Relaxed point defects in Ta3Ge (P42/n)

Each is one defect in a periodic cell, named by the atoms that it adds and removes. Nearby atoms may have rearranged, and its site needn't be the most stable one. Unless it was free, the lattice is the bulk crystal's, which may come from another functional.

One interstitial He atom (Ge16HeTa48), relaxed in r2SCAN with the lattice free:
65
Lattice="0.0001 0.0001 10.5446 10.2602 0.0009 5.2724 0.0008 10.2544 -5.2723" pbc="T T T"
Ta 1.556 6.849 -1.506
Ta 3.6 8.578 -1.488
Ta 0.671 9.904 -1.404
Ge 2.263 4.681 -0.207
Ta 6.171 7.524 -0.167
Ta 1.049 2.395 0.154
Ge 7.386 9.798 0.177
Ta 3.444 6.687 1.138
Ta 1.693 8.727 1.144
Ta 0.386 5.802 1.224
Ta 4.764 9.624 1.243
Ta 5.788 4.778 1.39
Ta 2.797 0.977 2.407
Ta 2.342 4.19 2.407
Ge 5.611 7.399 2.457
Ge 9.789 8.024 2.457
Ge 0.454 2.267 2.781
Ge 4.685 2.9 2.781
Ta 7.887 6.183 2.8
Ta 7.513 9.239 2.8
Ta 1.54 6.843 3.784
Ta 3.584 8.573 3.767
He 2.569 2.583 3.924
Ta 4.469 5.517 3.868
Ta 0.639 9.891 3.874
Ta 5.505 0.686 4.037
Ta 9.882 4.516 4.032
Ta 8.564 1.569 4.139
Ta 6.835 3.615 4.122
Ge 2.885 0.478 5.123
Ge 2.254 4.689 5.123
Ta 6.165 7.514 5.106
Ta 9.235 7.908 5.106
Ta 0.963 2.355 5.499
Ta 4.176 2.812 5.499
Ge 8.005 5.631 5.452
Ge 7.395 9.792 5.452
Ta 3.446 6.694 6.416
Ta 1.696 8.734 6.411
Ta 0.376 5.798 6.515
Ta 4.754 9.62 6.497
Ta 9.612 0.39 6.662
Ta 5.791 4.767 6.681
Ta 6.676 1.711 6.768
Ta 8.714 3.461 6.761
Ge 5.616 7.406 7.726
Ge 9.784 8.016 7.726
Ta 2.758 1.064 7.752
Ta 2.381 4.104 7.752
Ge 0.471 2.277 8.114
Ge 4.668 2.89 8.114
Ta 7.896 6.178 8.072
Ta 7.504 9.244 8.072
Ta 4.501 5.53 9.147
Ta 5.517 0.652 9.304
Ta 9.895 4.483 9.31
Ta 8.565 1.553 9.394
Ta 6.836 3.599 9.411
Ge 2.876 0.486 10.337
Ta 9.23 7.899 10.377
Ta 4.09 2.772 10.699
Ge 8.014 5.624 10.721
Ta 9.608 0.401 11.954
Ta 6.685 1.707 12.033
Ta 8.724 3.457 12.04

One interstitial Al atom (AlGe16Ta48), relaxed in r2SCAN with the lattice free:
65
Lattice="-0.0248 -0.0783 10.5476 10.2911 -0.0063 5.2487 0.0202 10.2841 5.1958" pbc="T T T"
Ta 2.75 1.02 2.504
Ge 0.441 2.254 2.78
Ta 5.391 0.432 4.019
Ge 2.213 4.647 5.011
Ge 2.821 0.41 5.122
Al 6.458 2.512 5.1
Ta 1.005 2.353 5.39
Ta 3.949 2.734 5.427
Ta 1.741 8.692 6.315
Ta 0.38 5.763 6.431
Ta 3.459 6.631 6.358
Ta 9.676 0.345 6.619
Ta 5.824 4.722 6.59
Ta 8.686 3.406 6.67
Ta 6.772 1.438 7.224
Ta 2.371 4.056 7.684
Ge 5.632 7.394 7.67
Ta 2.748 0.955 7.779
Ta 7.905 6.156 8.018
Ge 0.48 2.211 8.054
Ge 4.648 2.828 8.081
Ta 1.549 6.78 8.988
Ta 3.555 8.527 8.977
Ta 4.508 5.485 9.078
Ta 0.653 9.885 9.068
Ta 9.885 4.477 9.204
Ta 5.467 0.52 9.389
Ta 8.601 1.479 9.442
Ta 6.828 3.524 9.392
Ge 2.285 4.599 10.309
Ta 6.19 7.511 10.337
Ta 9.256 7.861 10.291
Ge 2.804 0.398 10.398
Ge 8.001 5.576 10.637
Ge 7.422 9.812 10.634
Ta 0.988 2.347 10.679
Ta 4.059 2.644 10.704
Ta 3.426 6.655 11.615
Ta 1.689 8.669 11.636
Ta 0.392 5.711 11.715
Ta 4.717 9.558 11.73
Ta 5.668 4.744 11.782
Ta 9.626 0.306 11.938
Ta 8.773 3.397 11.944
Ta 6.691 1.633 11.995
Ta 2.366 3.979 12.949
Ge 5.6 7.354 12.939
Ge 9.904 8.029 12.874
Ta 7.999 6.293 13.178
Ta 7.567 9.146 13.248
Ge 4.7 2.798 13.366
Ta 7.04 4.139 14.155
Ta 4.371 5.487 14.329
Ta 1.537 6.749 14.251
Ta 3.56 8.51 14.265
Ta 0.636 9.812 14.347
Ta 9.954 4.466 14.488
Ta 8.601 1.466 14.588
Ta 9.295 7.88 15.539
Ta 6.171 7.385 15.582
Ge 7.404 9.696 15.927
Ge 8.104 5.62 15.973
Ta 4.723 9.523 16.979
Ge 9.798 7.916 18.186
Ta 7.541 9.164 18.538

One interstitial Cl atom (ClGe16Ta48), relaxed in r2SCAN with the lattice free:
65
Lattice="-0.0792 -0.0121 10.5451 10.2987 -0.0153 5.1937 -0.049 10.2603 5.2607" pbc="T T T"
Ta 2.698 1.014 2.424
Ge 0.445 2.28 2.779
Ta 5.505 0.6 3.96
Ge 2.881 0.413 5.024
Ge 2.245 4.666 5.045
Ta 1.11 2.301 5.361
Ta 4.032 2.713 5.397
Ta 0.377 5.88 6.42
Ta 3.412 6.714 6.357
Ta 1.645 8.728 6.365
Ta 9.635 0.371 6.562
Ta 8.706 3.424 6.668
Ta 5.699 4.777 6.654
Ta 6.647 1.658 6.779
Ta 2.728 1.013 7.686
Ta 2.283 4.094 7.703
Ge 5.577 7.442 7.688
Ta 7.848 6.192 7.917
Ge 4.589 2.872 8.042
Ge 0.444 2.212 8.089
Ta 1.467 6.819 9.011
Ta 3.51 8.544 8.975
Ta 9.93 4.565 9.086
Ta 4.416 5.537 9.077
Ta 0.559 9.875 9.101
Ta 5.482 0.639 9.272
Ta 8.558 1.53 9.276
Ta 6.805 3.596 9.272
Ta 9.194 7.938 10.23
Ge 2.801 0.476 10.319
Ge 2.227 4.656 10.33
Ta 6.1 7.506 10.335
Ge 7.987 5.633 10.54
Ta 0.973 2.397 10.693
Ta 4.059 2.728 10.65
Ge 7.323 9.771 10.663
Ta 9.17 3.403 11.548
Ta 3.35 6.714 11.637
Ta 1.594 8.721 11.636
Ta 0.297 5.753 11.716
Ta 4.688 9.604 11.73
Ta 9.637 0.337 11.822
Ta 5.57 4.812 11.832
Ta 6.682 1.744 11.892
Ge 9.758 8.017 12.866
Cl 7.44 3.835 12.964
Ta 2.294 4.089 12.98
Ge 5.538 7.394 12.964
Ta 7.886 6.224 13.191
Ge 4.54 2.815 13.299
Ta 7.468 9.209 13.275
Ta 1.474 6.832 14.253
Ta 3.501 8.562 14.286
Ta 4.373 5.526 14.374
Ta 0.539 9.862 14.359
Ta 9.884 4.488 14.454
Ta 8.566 1.446 14.666
Ta 6.573 3.338 14.994
Ta 9.139 7.863 15.524
Ta 6.06 7.512 15.626
Ge 7.894 5.57 15.866
Ge 7.327 9.789 15.916
Ta 4.644 9.646 17.002
Ge 9.719 7.962 18.136
Ta 7.455 9.233 18.516
